Relaxed structures: amorphous SiO2/HfO2 with an oxide layer of 50% Al and 50% Mo

Each slab has the added oxide between SiO2 below and HfO2 above. Learned potentials melted, quenched and relaxed it. DFT then relaxed only its middle, for up to 12 steps.

A slab (Al4Hf24Mo4O114Si24), relaxed in r2SCAN:
170
Lattice="10.5 0 0 0 10.5 0 0 0 30" pbc="T T F"
O 9.98 6.447 5.324
O 8.835 9.25 5.345
O 1.002 4.284 5.67
O 8.344 1.584 5.752
Si 9.176 7.733 5.963
O 4.013 0.08 6.126
O 3.7 4.014 6.088
O 8.813 4.104 6.066
O 5.351 8.254 6.119
O 2.123 1.965 6.191
Si 10.143 5.045 6.165
O 7.734 7.048 6.155
Si 8.335 0.041 6.274
O 6.27 3.27 6.336
Si 2.203 3.553 6.496
O 1.362 9.98 6.55
Si 7.845 2.907 6.587
O 6.756 10.362 6.613
O 5.545 5.747 6.706
Si 5.262 9.753 6.742
Si 2.582 0.539 6.778
Si 6.294 7.138 6.836
Si 5.084 4.227 6.904
O 10.095 8.07 7.26
O 9.394 0.018 7.529
Si 0.196 9.522 7.615
O 10.331 5.324 7.767
O 1.98 3.914 8.084
O 7.871 2.614 8.202
O 4.989 9.603 8.329
O 2.798 0.661 8.378
O 6.611 7.559 8.383
O 4.756 4.007 8.474
Si 0.583 4.335 8.814
O 10.26 2.956 8.986
O 0.914 9.46 9.064
Si 6.026 8.794 9.275
Si 8.795 2.535 9.524
Si 2.013 0.03 9.68
O 7.154 9.813 9.718
Si 4.462 4.176 10.016
O 8.938 1.051 10.077
O 4.281 5.784 10.201
O 0.954 4.978 10.254
O 1.204 1.164 10.503
O 3.124 3.46 10.557
O 5.352 8.169 10.606
O 8.264 3.602 10.676
O 6.816 5.933 10.844
O 3.023 9.895 10.809
Si 8.236 10.281 10.806
O 5.661 3.629 10.973
Si 5.351 6.638 11.053
Si 1.917 4.225 11.318
O 9.134 9.036 11.297
Si 7.041 4.397 11.377
O 7.58 0.443 12.146
Si 0.995 1.554 12.065
O 1.121 3.166 12.208
O 2.603 5.302 12.341
Si 3.029 9.991 12.452
O 10.065 1.18 12.629
O 4.893 6.524 12.62
O 2.187 0.816 12.879
Al 9.227 8.345 12.905
O 7.094 4.633 13.011
O 2.268 8.69 13.027
O 4.46 10.037 13.204
Si 8.692 0.64 13.323
O 7.838 7.224 13.271
O 0.081 7.367 13.404
Mo 3.664 5.608 13.818
O 9.064 9.71 13.987
Si 1.39 7.907 14.121
Mo 7.03 6.043 14.316
O 8.198 1.736 14.368
O 3.53 3.982 14.482
O 2.46 6.66 14.608
O 5.252 5.757 14.848
Si 4.856 10.293 14.775
O 6.442 9.961 15.005
O 4.456 1.279 15.197
O 8.027 5.213 15.471
O 1.126 8.637 15.518
O 0.5 4.368 15.717
O 6.814 7.502 15.67
Al 4.083 2.811 15.832
O 4.181 9.218 15.798
Al 8.519 1.457 15.994
O 5.446 3.554 16.582
Mo 7.146 9.077 16.563
O 9.957 0.756 16.692
O 2.554 2.755 16.78
O 8.857 8.764 16.76
O 8.749 2.891 16.984
O 7.415 0.532 17.073
Mo 1.336 4.119 17.146
Hf 0.296 9.528 17.062
Hf 7.204 4.136 17.169
O 2.594 5.44 17.263
Al 3.534 9.424 17.361
O 2.069 10.406 17.442
O 6.537 8.754 18.212
O 0.666 2.684 18.538
O 0.417 5.17 18.496
O 3.444 8.016 18.461
O 7.436 5.373 18.59
O 0.616 8.045 18.554
O 4.305 10.457 18.582
Hf 9.075 1.548 18.694
O 7.166 2.795 18.863
Hf 2.002 6.592 18.891
Hf 2.296 1.333 18.995
O 4.006 2.441 18.956
O 10.426 0.051 19.117
Hf 5.807 1.23 19.325
O 7.732 0.311 19.638
O 2.315 5.051 20.184
Hf 0.311 3.974 20.312
Hf 7.382 4.317 20.304
Hf 3.978 9.033 20.287
Hf 7.213 8.963 20.317
Hf 0.472 9.061 20.334
O 2.268 10.266 20.312
Hf 3.975 3.864 20.418
O 5.501 5.027 20.419
O 9.327 2.482 20.512
O 9.219 5.062 20.688
O 2.109 7.714 20.735
O 9.098 8.264 20.696
O 5.566 10.278 20.705
O 2.064 2.492 20.766
O 5.6 7.789 20.766
O 5.621 2.466 20.876
O 0.37 3.671 22.424
O 3.869 3.669 22.427
O 7.373 3.674 22.43
O 0.375 8.92 22.437
O 3.884 8.923 22.435
O 7.38 8.925 22.44
O 0.375 1.146 22.619
O 3.875 1.147 22.625
O 7.376 1.15 22.631
O 0.375 6.399 22.623
O 3.875 6.4 22.622
O 7.375 6.401 22.63
Hf 2.124 2.265 22.909
Hf 5.624 2.265 22.916
Hf 9.127 2.265 22.912
Hf 2.126 7.516 22.917
Hf 5.627 7.517 22.922
Hf 9.127 7.519 22.922
Hf 0.373 4.929 24.007
Hf 3.872 4.93 24.009
Hf 7.374 4.93 24.014
Hf 0.377 10.183 24.014
Hf 3.877 10.181 24.016
Hf 7.377 10.183 24.021
O 2.123 0.833 24.44
O 5.623 0.833 24.445
O 9.13 0.834 24.442
O 2.122 3.64 24.378
O 5.622 3.64 24.383
O 9.124 3.641 24.381
O 2.124 6.079 24.438
O 5.621 6.079 24.445
O 9.126 6.08 24.442
O 2.129 8.891 24.386
O 5.627 8.893 24.391
O 9.127 8.892 24.394

A slab (Al4Hf24Mo4O114Si24), relaxed in r2SCAN:
170
Lattice="10.5 0 0 0 10.5 0 0 0 30" pbc="T T F"
O 6.786 10.088 5.389
O 1.712 0.873 5.518
O 9.535 0.22 5.595
O 4.285 0.281 5.583
O 4.627 8.132 5.649
O 7.779 2.079 5.949
O 3.583 2.873 5.941
O 4.343 5.45 5.896
O 2.183 6.984 5.964
Si 5.308 9.598 6
Si 8.001 0.454 6.127
Si 3.167 1.306 6.15
Si 0.483 0.132 6.329
O 9.868 6.897 6.274
Si 3.774 6.914 6.36
O 8.024 4.979 6.54
O 0.832 9.074 6.603
Si 4.42 4.039 6.724
Si 0.841 7.464 6.752
Si 7.532 3.424 6.873
O 5.934 3.531 6.931
Si 8.569 6.41 7.163
O 7.524 7.674 7.405
O 5.565 9.463 7.597
O 7.997 10.326 7.657
O 0.487 0.898 7.776
O 3.092 1.121 7.756
O 3.866 6.94 8.005
O 8.294 2.97 8.224
O 3.903 4.361 8.238
Si 7.041 9.083 8.159
O 1.005 6.893 8.276
Si 1.804 0.98 8.721
O 9.058 6.115 8.674
Si 3.947 5.738 9.111
O 1.747 9.976 9.328
Si 10.303 6.894 9.373
O 10.1 8.474 9.73
Si 8.735 2.953 9.796
O 6.967 8.829 9.754
O 1.818 1.983 9.987
O 5.281 5.726 10.033
O 2.672 5.584 10.075
O 9.217 1.466 10.249
O 9.992 3.904 10.196
Si 0.797 9.3 10.439
O 4.44 8.491 10.64
O 7.511 3.318 10.786
O 0.091 6.305 10.821
Si 6.021 8.539 11.038
O 3.581 0.442 11.055
O 3.633 3.314 11.23
Si 2.828 1.884 11.308
O 1.956 8.558 11.301
Si 3.359 9.38 11.443
Si 2.902 4.764 11.461
Si 10.473 4.837 11.451
O 0.162 10.278 11.547
Si 9.565 0.921 11.733
Si 5.414 5.829 11.667
O 6.314 7.161 11.847
O 1.446 4.469 12.062
O 6.053 9.706 12.111
O 5.955 1.8 12.23
Si 6.806 3.189 12.255
O 3.893 5.769 12.288
O 6.082 4.599 12.42
O 8.259 0.362 12.457
O 9.514 4.789 12.713
Si 6.688 0.476 12.845
O 2.241 1.775 12.77
O 10.2 2.01 12.789
O 3.475 9.364 13.116
O 7.69 2.974 13.587
Al 9.336 3.363 13.625
Al 1.119 1.878 14.088
O 6.482 0.324 14.418
Mo 2.423 9.307 14.6
O 1.234 0.142 14.68
O 1.551 7.885 14.655
O 10.287 2.952 15.062
O 2.397 2.48 15.315
O 9.312 6.942 15.429
O 8.733 9.659 15.805
Al 7.345 0.311 15.862
O 3.572 9.269 15.992
O 4.942 2.99 16.182
Mo 8.998 8.074 16.606
Mo 3.379 2.768 16.743
O 8.111 1.565 16.798
Hf 9.511 2.955 16.955
O 6.066 0.25 17.121
O 2.82 4.479 17.245
O 7.324 7.821 17.193
O 8.107 4.395 17.278
Al 4.452 10.083 17.268
O 3.39 1 17.537
O 0.541 1.787 17.664
O 10.492 8.065 17.76
O 0.418 4.464 17.897
O 4.843 9.036 18.628
Hf 6.946 1.194 18.768
O 3.045 2.91 18.923
O 5.88 2.936 18.919
Mo 1.815 4.575 18.933
O 2.843 6.262 18.924
O 8.504 2.611 18.992
Hf 7.191 4.582 18.957
O 5.708 6.101 18.971
Hf 1.693 1.204 19.122
O 8.211 6.439 19.092
O 2.29 9.7 19.131
O 7.809 9.774 19.072
Hf 1.478 7.837 19.243
Hf 6.648 7.92 19.202
O 0.682 5.911 19.907
O 0.867 3.164 20.019
O 0.031 0.715 20.245
O 5.356 0.811 20.154
Hf 4.026 9.653 20.45
Hf 4.45 2.755 20.5
Hf 4.311 6.138 20.526
O 10.479 8.257 20.492
Hf 9.571 2.572 20.623
Hf 9.399 6.428 20.606
Hf 9.131 9.794 20.578
O 8.479 4.48 20.83
O 5.33 7.99 20.799
O 2.893 4.533 20.87
O 5.442 4.464 20.911
O 2.916 1.052 20.952
O 8.08 1.06 21.029
O 2.77 7.941 20.967
O 7.997 8.024 21.027
O 9.245 2.749 22.649
O 9.244 6.248 22.649
O 9.244 9.748 22.65
O 3.994 2.753 22.653
O 3.995 6.252 22.651
O 3.994 9.751 22.652
O 1.466 2.749 22.848
O 6.717 2.749 22.846
O 6.715 6.249 22.845
O 1.467 6.251 22.846
O 6.715 9.749 22.845
O 1.466 9.751 22.847
Hf 2.579 1.001 23.136
Hf 7.829 0.999 23.131
Hf 2.579 4.502 23.136
Hf 7.83 4.499 23.132
Hf 2.58 8.001 23.134
Hf 7.829 8 23.132
Hf 5.244 2.749 24.237
Hf 10.492 2.749 24.235
Hf 5.243 6.248 24.235
Hf 10.492 6.248 24.235
Hf 5.243 9.748 24.236
Hf 10.493 9.748 24.236
O 3.945 1.002 24.61
O 9.195 1.002 24.607
O 3.945 4.506 24.611
O 9.195 4.501 24.608
O 3.946 8.002 24.61
O 9.195 8 24.607
O 1.137 0.999 24.659
O 6.388 0.999 24.658
O 1.136 4.499 24.657
O 6.388 4.498 24.657
O 1.137 8 24.659
O 6.388 7.998 24.655

A slab (Al4Hf24Mo4O114Si24), relaxed in r2SCAN:
170
Lattice="10.5 0 0 0 10.5 0 0 0 29" pbc="T T F"
O 10.209 9.089 5.01
O 7.659 10.104 5
O 9.969 1.146 5.097
O 5.818 1.536 5.115
O 5.078 9.391 5.075
O 4.571 6.675 5.191
O 2.568 8.235 5.21
O 1.618 2.688 5.36
Si 9.177 10.267 5.53
Si 6.171 0 5.576
O 4.926 4.071 5.561
O 2.42 5.132 5.601
O 7.561 3.459 5.749
Si 4.148 8.184 5.664
Si 1.2 8.951 5.724
O 1.77 10.483 5.736
Si 0.911 1.338 5.866
Si 6.017 2.934 5.954
Si 4.015 5.354 5.979
Si 1.333 4.062 6.195
O 10.188 4.301 6.202
Si 8.727 3.839 6.839
O 0.701 8.116 7.028
O 6.209 0.022 7.206
O 9.097 10.41 7.17
O 4.386 8.223 7.287
O 0.667 1.459 7.466
O 5.759 2.565 7.525
O 4.184 5.686 7.588
O 1.819 3.884 7.716
O 8.077 5.046 7.7
O 8.884 2.545 7.812
Si 9.695 1.157 8.056
Si 5.887 1.155 8.316
Si 4.749 7.035 8.347
O 1.855 6.344 8.61
O 6.361 6.863 8.557
Si 0.97 7.788 8.563
Si 7.315 5.642 8.99
O 4.444 1.155 9.072
Si 2.085 4.719 9.058
O 1.709 9.133 9.107
O 10.22 7.523 9.471
O 9.817 0.767 9.56
O 6.964 1.078 9.562
O 3.286 3.637 9.604
O 6.707 4.423 9.872
O 4.178 7.287 9.862
Si 3.487 2.069 10.04
O 8.141 6.433 10.095
O 2.17 1.1 10.168
O 1.11 4.648 10.362
Si 1.88 10.03 10.457
Si 9.082 7.599 10.578
O 8.563 9.118 10.571
Si 9.527 10.392 10.864
Si 7.1 1.188 11.19
Si 3.447 7.693 11.293
O 3.073 9.285 11.26
O 0.496 9.939 11.341
O 2.059 6.84 11.414
Si 6.898 4.257 11.488
O 4.114 2.057 11.554
O 8.582 0.846 11.75
O 6.764 2.655 11.784
Si 1.638 5.297 11.774
O 5.986 0.299 11.991
O 8.389 4.678 11.988
O 9.404 7.206 12.111
O 5.773 4.989 12.316
O 2.865 4.533 12.407
Si 9.367 5.722 12.742
O 4.261 7.433 12.661
O 0.385 5.213 12.791
Mo 4.893 1.348 13.137
Al 4.365 4.58 13.21
O 3.51 0.398 13.671
O 4.647 2.966 13.936
O 9.296 2.941 14.085
O 0.682 10.167 14.104
O 8.829 5.76 14.302
O 8.243 9.689 14.448
O 6.034 0.989 14.579
O 4.238 5.654 14.6
O 2.713 8.457 14.593
Mo 4.214 7.441 14.656
O 5.748 8.312 14.684
Al 2.312 10.147 14.735
Mo 8.599 4.082 15.094
O 6.88 3.663 15.323
Mo 9.772 10.157 15.27
O 10.332 1.327 15.853
Hf 6.755 9.645 15.938
O 2.522 0.468 16.337
Hf 5.685 2.321 16.302
O 10.246 8.864 16.269
O 4.008 7.396 16.513
O 4.134 3.358 16.712
O 9.369 4.051 16.675
O 5.235 0.227 16.843
O 8.229 0.2 16.799
Al 1.065 1.26 17.035
O 7.165 8.266 17.245
Al 3.706 0.196 17.764
O 6.751 2.623 17.968
O 1.547 2.568 18.064
O 7.213 5.501 18.249
O 0.469 0.225 18.278
O 2.321 5.469 18.293
Hf 3.207 7.336 18.347
Hf 3.233 3.596 18.466
Hf 8.316 7.295 18.529
O 2.88 9.312 18.487
O 9.326 2.115 18.639
O 9.807 5.896 18.637
Hf 8.641 4 18.681
Hf 8.739 0.215 18.834
O 4.18 1.575 18.831
O 9.539 8.772 19.094
O 4.687 6.951 19.425
O 4.797 4.009 19.674
Hf 5.923 2.194 19.794
Hf 0.888 5.469 19.838
Hf 0.945 9.458 19.818
Hf 0.539 2.036 19.914
Hf 6.044 5.63 19.891
O 7.159 0.606 20.03
O 1.719 7.43 20.029
O 10.078 3.92 20.121
O 2.086 3.81 20.298
O 7.304 3.825 20.294
O 7.429 7.182 20.271
O 2.036 0.554 20.373
O 9.948 0.396 20.493
O 0.875 2.161 21.955
O 6.126 2.163 21.959
O 0.88 5.664 21.958
O 6.129 5.661 21.958
O 0.878 9.165 21.958
O 6.129 9.164 21.96
O 3.404 2.163 22.157
O 8.654 2.162 22.155
O 3.408 5.661 22.156
O 8.657 5.662 22.153
O 3.407 9.163 22.156
O 8.655 9.162 22.162
Hf 2.293 0.411 22.441
Hf 7.543 0.412 22.445
Hf 2.293 3.912 22.442
Hf 7.543 3.912 22.442
Hf 2.295 7.412 22.442
Hf 7.544 7.412 22.444
Hf 4.878 2.162 23.546
Hf 10.13 2.161 23.543
Hf 4.881 5.66 23.545
Hf 10.129 5.661 23.543
Hf 4.88 9.162 23.545
Hf 10.133 9.161 23.546
O 0.928 0.413 23.915
O 6.177 0.414 23.917
O 0.925 3.912 23.913
O 6.176 3.911 23.915
O 0.927 7.413 23.914
O 6.177 7.41 23.916
O 3.735 0.412 23.968
O 8.987 0.414 23.97
O 3.734 3.913 23.971
O 8.985 3.912 23.966
O 3.737 7.413 23.967
O 8.986 7.409 23.969

A slab (Al4Hf24Mo4O114Si24), relaxed in r2SCAN:
170
Lattice="10.5 0 0 0 10.5 0 0 0 30" pbc="T T F"
O 7.376 3.233 5.093
O 6.539 0.26 5.501
Si 7.037 1.801 5.878
O 9.09 5.178 5.993
O 6.461 5.6 6.047
Si 7.638 4.477 6.134
O 8.537 1.467 6.406
O 4.227 7.091 6.506
O 10.352 9.984 6.462
O 5.668 2.308 6.618
O 6.605 8.215 6.565
O 0.634 2.072 6.686
O 10.481 7.232 6.721
Si 6.073 9.755 6.717
Si 5.798 6.813 6.876
O 4.453 9.65 6.854
Si 9.944 0.983 6.992
O 2.06 8.692 6.988
O 3.15 3.108 7.083
O 0.946 4.693 7.095
Si 10.15 5.696 7.118
Si 0.469 8.68 7.238
Si 3.575 8.362 7.324
Si 1.544 3.213 7.424
O 7.687 3.846 7.632
Si 4.573 2.698 7.744
O 6.627 10.364 8.133
O 5.784 6.479 8.483
O 9.738 0.863 8.593
O 9.519 5.755 8.611
O 4.537 1.378 8.699
O 5.279 3.87 8.658
O 0.088 8.867 8.82
O 3.736 7.984 8.913
O 1.504 2.949 9.011
Si 6.876 3.673 9.016
Si 5.978 0.838 9.265
O 7.015 2.106 9.424
Si 4.675 6.786 9.651
Si 10.343 10.299 9.654
O 7.582 4.717 10.059
Si 8.871 5.739 10.06
O 3.949 5.406 10.243
O 1.076 0.684 10.333
Si 1.304 2.327 10.479
O 8.571 7.273 10.464
O 5.582 0.424 10.785
O 9.255 9.848 10.782
O 5.518 7.37 10.883
O 2.552 3.141 11.122
O 10.043 5.3 11.078
Si 3.831 4.116 11.3
O 1.993 8.665 11.295
O 0.04 2.78 11.41
O 5.054 3.021 11.451
Si 8.789 8.479 11.517
Si 5.046 1.436 11.987
Si 10.225 4.161 12.204
O 7.409 8.504 12.333
Si 6.196 7.377 12.355
O 3.51 1.102 12.468
O 10.076 8.216 12.579
O 3.603 4.85 12.733
O 6.89 5.928 12.721
Mo 1.383 8.46 12.826
O 8.867 4.126 13.055
O 6.042 1.181 13.229
O 0.951 4.579 13.18
O 2.105 6.891 13.401
O 5.07 7.828 13.379
Si 2.351 5.243 13.651
O 1.845 9.963 13.732
Si 7.621 4.906 13.765
Si 2.944 0.825 13.995
O 6.693 3.784 14.42
O 7.888 10.394 14.419
O 4.213 0.193 14.73
O 2.1 2.032 14.661
Mo 6.266 0.112 14.844
O 8.24 5.833 15.001
Al 4.925 7.722 15.094
O 2.601 4.859 15.193
O 5.303 6.098 15.623
O 0.425 7.129 15.586
O 3.271 8.106 15.634
O 6.022 8.99 15.624
Al 1.564 3.319 15.88
Al 6.751 2.982 15.958
Al 9.764 5.846 15.961
O 6.422 1.307 16.229
O 0.1 4.333 16.174
Mo 1.848 7.648 16.624
O 8.17 3.703 16.725
O 3.133 0.6 16.936
Hf 7.002 5.579 16.893
O 5.676 3.934 16.96
Hf 4.029 5.073 17.101
O 2.851 3.374 17.169
O 0.738 2.229 17.291
O 8.852 6.42 17.407
O 1.339 8.887 17.624
O 2.42 6.339 17.67
O 5.577 6.543 17.916
Hf 9.655 3.234 18.008
Mo 2.58 1.643 18.109
O 10.492 4.852 18.941
O 1.433 0.547 19.014
O 4.748 10.14 19.017
O 4.052 2.09 19.123
O 7.884 2.424 19.056
O 7.43 5.026 19.127
O 7.679 10.178 19.109
O 4.262 4.781 19.183
Hf 6.208 0.924 19.384
Hf 9.032 6.388 19.491
Hf 5.562 6.352 19.875
O 9.72 8.086 20.05
O 7.276 7.379 20.235
O 10.099 2.632 20.288
O 4.189 7.585 20.415
O 2.122 2.665 20.658
Hf 4.048 3.543 20.738
Hf 7.569 3.645 20.654
Hf 8.167 9.18 20.677
Hf 0.78 0.99 20.807
O 5.932 2.467 20.791
Hf 0.782 4.252 20.783
Hf 4.183 9.462 20.751
O 9.367 5.153 21.219
O 6.066 10.271 21.213
O 9.568 0.066 21.315
O 5.934 4.933 21.289
O 2.566 5.038 21.286
O 2.512 10.453 21.313
O 0.763 3.842 22.922
O 4.258 3.843 22.921
O 7.76 3.848 22.916
O 0.758 9.094 22.919
O 4.266 9.095 22.917
O 7.757 9.096 22.919
O 0.759 1.119 23.119
O 4.263 1.119 23.112
O 7.761 1.124 23.103
O 0.763 6.368 23.114
O 4.261 6.37 23.11
O 7.76 6.371 23.111
Hf 2.51 0.006 23.401
Hf 6.013 0.003 23.401
Hf 9.508 0.006 23.402
Hf 2.511 5.253 23.406
Hf 6.009 5.255 23.401
Hf 9.51 5.257 23.401
Hf 0.76 2.591 24.506
Hf 4.262 2.588 24.503
Hf 7.76 2.59 24.498
Hf 0.761 7.84 24.502
Hf 4.262 7.84 24.501
Hf 7.76 7.84 24.503
O 2.512 1.441 24.929
O 6.015 1.439 24.926
O 9.506 1.442 24.929
O 2.51 3.881 24.88
O 6.009 3.88 24.872
O 9.509 3.883 24.873
O 2.512 6.692 24.929
O 6.009 6.689 24.928
O 9.51 6.692 24.927
O 2.511 9.133 24.87
O 6.01 9.132 24.877
O 9.505 9.133 24.874

A slab (Al4Hf24Mo4O114Si24), relaxed in r2SCAN:
170
Lattice="10.5 0 0 0 10.5 0 0 0 30" pbc="T T F"
O 6.931 1.698 5.362
O 6.355 4.455 5.592
O 7.755 9.486 5.587
O 8.863 3.273 5.711
O 6.727 7.056 5.862
O 9.401 7.14 5.949
Si 7.271 3.165 6.006
Si 6.895 0.259 6.164
O 0.881 2.665 6.199
Si 8.002 7.991 6.248
O 5.298 10.439 6.166
O 4.234 6.1 6.277
Si 5.842 5.8 6.407
O 1.516 6.285 6.415
O 3.029 1.208 6.784
Si 10.006 3.238 6.848
O 3.01 3.944 6.807
Si 2.876 5.554 7
Si 10.464 6.344 6.955
Si 2.219 2.569 7.118
O 10.113 4.796 7.294
Si 4.367 0.51 7.37
O 7.133 3.147 7.619
O 7.339 0.576 7.723
O 8.03 8.326 7.833
O 6.109 5.636 7.994
O 9.803 2.257 8.167
O 5.075 1.674 8.272
O 4.183 9.731 8.332
O 10.271 7.116 8.379
Si 6.678 1.872 8.489
O 2.779 5.827 8.6
O 1.797 2.549 8.698
Si 8.895 7.682 9.038
O 5.862 7.851 9.184
Si 6.457 6.381 9.365
Si 0.38 2.154 9.459
O 8.043 6.445 9.615
Si 4.69 8.86 9.574
O 7.236 2.054 9.939
Si 2.703 6.475 10.118
O 9.078 8.841 10.135
O 3.514 7.893 10.154
O 0.847 0.821 10.324
O 5.404 9.932 10.55
O 10.171 3.072 10.59
O 5.884 5.695 10.696
O 1.289 6.788 10.829
O 3.372 5.303 11.079
O 5.221 3.244 11.241
Si 6.699 2.558 11.349
Si 4.829 4.789 11.482
O 9.735 5.418 11.514
Si 8.979 9.047 11.745
Si 9.411 3.873 11.791
Si 0.913 0.36 11.914
O 7.783 3.637 11.852
Si 6.083 10.215 11.988
Si 0.242 6.55 12.079
O 6.676 1.201 12.173
O 7.401 9.249 12.191
O 9.892 10.314 12.181
O 2.14 9.765 12.267
O 9.755 7.801 12.392
O 4.769 10.201 12.936
O 1.202 1.522 12.963
O 5.066 4.983 13.123
O 9.866 3.533 13.275
O 1.003 6.205 13.441
O 7.491 6.391 13.392
Si 3.301 9.669 13.425
O 3.776 8.173 14.003
Al 0.471 2.532 14.122
Mo 6.335 5.62 14.258
O 6.127 1.56 14.597
O 2.858 10.375 14.81
O 1.483 3.769 14.856
Al 0.76 5.437 14.958
Si 4.7 8.265 15.344
O 5.923 9.341 15.308
O 5.43 6.765 15.418
O 9.971 1.879 15.501
O 7.024 4.601 15.522
O 9.786 5.565 15.81
Mo 6.333 0.621 15.94
O 8.312 10.07 15.938
O 4.535 4.247 16.174
O 2.057 5.589 16.246
O 2.54 2.101 16.277
Mo 2.778 3.913 16.422
O 0.612 10.274 16.647
Mo 9.553 0.6 16.651
O 3.873 8.528 16.726
Hf 2.738 0.013 16.782
O 4.782 0.726 16.804
O 7.497 1.691 16.896
Al 5.874 5.015 17.137
Al 8.938 5.339 17.239
O 7.346 6.095 17.568
O 2.864 3.822 18.265
O 9.01 3.901 18.285
O 4.998 5.964 18.347
O 6 3.665 18.408
O 9.386 1.102 18.459
O 2.203 9.094 18.489
O 2.784 1.077 18.592
O 9.656 6.349 18.614
O 9.462 8.912 18.59
O 6.009 8.601 18.687
O 2.322 6.533 18.82
Hf 4.025 7.734 18.792
Hf 7.803 7.726 18.931
O 5.99 1.165 19.042
Hf 7.701 2.456 18.968
Hf 4.294 2.333 19.08
Hf 0.683 7.755 19.104
O 0.731 3.972 20.169
Hf 9.522 4.92 20.177
Hf 2.382 5.031 20.191
Hf 5.837 5.097 20.169
Hf 2.329 10.417 20.214
Hf 9.513 10.38 20.226
O 4.088 9.169 20.263
Hf 5.925 10.086 20.262
O 4.18 3.873 20.409
O 7.625 3.919 20.423
O 7.747 9.181 20.447
O 7.574 6.471 20.499
O 0.678 9.096 20.549
O 7.947 1.251 20.641
O 0.675 1.09 20.667
O 4.109 1.181 20.723
O 0.609 6.44 20.693
O 4.277 6.498 20.651
O 2.444 0.04 22.316
O 5.946 0.04 22.316
O 9.442 0.034 22.313
O 2.438 5.288 22.314
O 5.944 5.291 22.311
O 9.447 5.284 22.312
O 2.444 2.565 22.505
O 5.943 2.566 22.502
O 9.444 2.56 22.508
O 2.444 7.815 22.505
O 5.943 7.817 22.503
O 9.445 7.811 22.505
Hf 0.694 1.446 22.797
Hf 4.194 1.449 22.797
Hf 7.692 1.447 22.798
Hf 0.693 6.695 22.798
Hf 4.192 6.7 22.794
Hf 7.693 6.698 22.793
Hf 2.443 4.032 23.896
Hf 5.944 4.034 23.893
Hf 9.444 4.032 23.896
Hf 2.444 9.282 23.898
Hf 5.945 9.283 23.896
Hf 9.444 9.28 23.896
O 0.691 0.072 24.268
O 4.194 0.074 24.268
O 7.694 0.074 24.272
O 0.695 2.881 24.323
O 4.194 2.883 24.322
O 7.691 2.884 24.323
O 0.691 5.322 24.273
O 4.192 5.324 24.264
O 7.693 5.325 24.264
O 0.694 8.131 24.324
O 4.195 8.132 24.324
O 7.693 8.132 24.319
